Relaxed crystal structures

MoMnCo2 (P42/mmc), relaxed in r2SCAN:
{"group": "P4_2/mmc", "cell": {"a": 3.702, "c": 7.268}, "sites": [["Mo", "2c", 0, 0.5, 0], ["Mn", "2e", 0, 0, 0.25], ["Co", "2d", 0, 0.5, 0.5], ["Co", "2f", 0.5, 0.5, 0.25]]}

MoMnCo2 (Fm-3m), relaxed in r2SCAN:
{"group": "Fm-3m", "cell": {"a": 5.874}, "sites": [["Mo", "4a", 0, 0, 0], ["Mn", "4b", 0.5, 0.5, 0.5], ["Co", "8c", 0.25, 0.25, 0.25]]}

MoMnCo2 (Cmcm), relaxed in r2SCAN:
{"group": "Cmcm", "cell": {"a": 5.95, "b": 8.297, "c": 4.127}, "sites": [["Mo", "4c", 0, 0.377, 0.25], ["Mn", "4c", 0, 0.8779, 0.25], ["Co", "8g", 0.2483, 0.1286, 0.25]]}

MoMnCo2 (Cmcm), no spin, relaxed in r2SCAN:
{"group": "Cmcm", "cell": {"a": 5.026, "b": 8.942, "c": 4.069}, "sites": [["Mo", "4c", 0, 0.4063, 0.25], ["Mn", "4c", 0, 0.9204, 0.25], ["Co", "8g", 0.2412, 0.1659, 0.25]]}

MoMnCo2 (P3m1), relaxed in r2SCAN:
{"group": "P3m1", "cell": {"a": 4.755, "c": 7.663}, "sites": [["Mn", "1b", "1/3", "2/3", 0.063], ["Mo", "1b", "1/3", "2/3", 0.4436], ["Mo", "1c", "2/3", "1/3", 0.5558], ["Mo", "1c", "2/3", "1/3", 0.9287], ["Mn", "1a", 0, 0, -0.0078], ["Mn", "1a", 0, 0, 0.4881], ["Co", "3d", 0.8277, 0.1723, 0.242], ["Co", "3d", 0.1711, 0.8289, 0.7413]]}

MoMnCo2 (F-43m), relaxed in r2SCAN:
{"group": "F-43m", "cell": {"a": 5.869}, "sites": [["Mo", "4a", 0, 0, 0], ["Mn", "4c", 0.25, 0.25, 0.25], ["Co", "4b", 0.5, 0.5, 0.5], ["Co", "4d", 0.75, 0.75, 0.75]]}
